Relaxed surfaces of Li4La3Pt4 (Immm)

Miller indices refer to the conventional cell with roughly a = 4.1 Å, b = 7.7 Å, c = 14.4 Å. A slab's termination, or an adsorbate's site, needn't be the most stable one. Unless it was free, the lattice is the bulk crystal's, which may come from another functional.

A (011) slab (6 La, 8 Li and 8 Pt atoms), relaxed in r2SCAN:
22
Lattice="4.0961 0 0 2.0481 8.1075 0 0 0 27.4235" pbc="T T F"
Li 2.048 5.022 7.659
La 4.097 0.45 7.969
Pt 2.049 2.471 8.528
Pt 4.096 6.591 8.752
Li 2.049 0.669 10.312
Li 2.048 6.477 10.331
La 4.097 3.634 10.363
Pt 4.097 0.789 11.825
Pt 2.048 4.715 12.395
Li 2.048 2.069 12.796
La 4.096 6.981 12.846
Li 4.096 0.633 14.628
La 4.096 3.829 14.577
Pt 2.048 6.095 15.028
Pt 2.047 1.913 15.599
Li 4.095 2.033 17.111
Li 2.048 4.333 17.092
La 4.095 7.175 17.06
Pt 4.096 4.218 18.672
Pt 4.095 0.231 18.895
La 2.048 2.252 19.455
Li 2.048 5.788 19.765

A (001) slab (6 La, 8 Li and 8 Pt atoms), relaxed in r2SCAN with the first 10 atoms held:
22
Lattice="4.0961 0 0 0 7.6437 0 0 0 29.2188" pbc="T T F"
La 0 0 12.447
Pt 2.048 2.328 12.447
Pt 2.048 5.315 12.447
La 0 3.822 14.249
Li 2.048 1.444 14.97
Li 2.048 6.199 14.97
Pt 0 0 15.611
Pt 2.048 3.822 16.433
Li 0 2.378 17.073
Li 0 5.266 17.073
Li 0 2.115 7.863
Li 0 5.528 7.863
Pt 2.048 3.822 8.598
Pt 0 0 9.589
Li 2.048 1.391 9.77
Li 2.048 6.252 9.77
La 0 3.822 10.625
La 2.048 0 17.759
La 2.048 3.822 19.443
Pt 0 1.486 19.684
Pt 0 6.158 19.684
La 2.048 0 21.226

A (015) slab (12 La, 16 Li and 16 Pt atoms), relaxed in r2SCAN:
44
Lattice="4.0961 0 0 2.0481 20.4032 0 0 0 25.3189" pbc="T T F"
Li 2.048 11.572 7.721
Pt 2.048 19.548 7.924
La 2.048 5.271 8.541
Li 4.096 7.943 8.641
Li 2.048 14.616 8.625
La 4.097 17.618 8.746
La 2.048 1.149 8.851
Pt 4.096 12.988 8.931
Pt 2.048 9.242 8.977
Li 4.096 10.444 9.409
Pt 4.096 3.349 9.456
Li 2.049 19.27 10.437
Pt 4.095 6.063 10.558
Pt 2.048 16.564 10.553
Li 4.096 14.902 10.752
La 2.048 12.241 10.884
Pt 2.049 0.015 11.504
Li 4.096 1.608 11.549
La 2.048 8.231 11.587
La 2.048 4.069 11.812
Li 4.096 17.578 11.905
Pt 4.096 10.364 12.325
Pt 4.097 13.26 12.994
Li 4.096 6.047 13.414
La 2.048 19.555 13.507
La 2.048 15.393 13.732
Li 2.048 1.613 13.77
Pt 4.096 3.206 13.815
La 2.048 11.383 14.435
Li 4.096 8.723 14.567
Pt 2.048 7.061 14.766
Pt 4.097 17.561 14.761
Li 2.048 4.354 14.882
Li 4.097 13.181 15.91
Pt 4.096 20.276 15.863
Pt 2.049 14.383 16.342
Pt 4.097 10.636 16.387
La 4.097 2.072 16.468
La 4.096 6.007 16.573
Li 2.048 9.008 16.694
Li 4.097 15.682 16.678
La 2.049 18.353 16.778
Pt 2.048 4.076 17.395
Li 2.049 12.052 17.598

A (121) slab (12 La, 16 Li and 16 Pt atoms), relaxed in r2SCAN with the first 22 atoms held:
44
Lattice="8.3622 0 0 -2.8623 9.7617 0 0 0 25.5051" pbc="T T F"
Li 6.046 1.893 10.563
Pt 6.66 4.397 10.775
La 2.212 8.621 11.036
Pt 2.569 5.532 11.082
Li 0.007 6.283 11.232
La 1.003 2.872 11.381
Li -0.863 9.223 11.53
Pt 7.8 0.213 11.681
La 5.294 6.885 11.727
Pt 3.708 1.348 11.988
Li 4.323 3.852 12.2
Li -1.313 4.765 13.305
Pt -0.699 7.269 13.517
La 6.078 1.732 13.778
Pt 3.572 8.404 13.824
Li 1.01 9.156 13.975
La 2.006 5.745 14.124
Li 3.002 2.334 14.273
Pt 0.441 3.085 14.423
La -2.065 9.757 14.469
Pt 4.712 4.221 14.731
Li 5.326 6.724 14.943
Li 1.979 8.832 7.601
Pt 5.743 1.322 8.301
Li -0.929 3.196 8.44
La 1.235 5.724 8.5
Pt 1.599 2.797 8.561
Li 6.36 6.403 8.705
La 5.395 9.696 8.761
Pt 3.834 7.082 8.963
La 4.278 3.872 9.074
Li 3.267 0.859 9.217
Pt -0.171 8.095 9.252
Pt 3.181 0.522 16.253
Li -0.257 7.758 16.288
La -1.268 4.745 16.431
Pt 7.538 1.535 16.542
La 3.114 8.682 16.744
Li 5.012 2.214 16.801
Pt 1.411 5.821 16.944
La 1.775 2.893 17.005
Li 3.938 5.422 17.065
Pt 5.629 7.295 17.204
Li -1.832 9.547 17.905
